Relaxed crystal structures

Zn3InGaO6 (R3m), relaxed in HSE06:
{"group": "R3m", "cell": {"a": 3.293, "c": 41.457}, "sites": [["Zn", "3a", 0, 0, 0], ["Zn", "3a", 0, 0, 0.1242], ["Zn", "3a", 0, 0, 0.52], ["In", "3a", 0, 0, 0.26], ["Ga", "3a", 0, 0, 0.3955], ["O", "3a", 0, 0, 0.0623], ["O", "3a", 0, 0, 0.1719], ["O", "3a", 0, 0, 0.3482], ["O", "3a", 0, 0, 0.443], ["O", "3a", 0, 0, 0.5675], ["O", "3a", 0, 0, 0.9527]]}
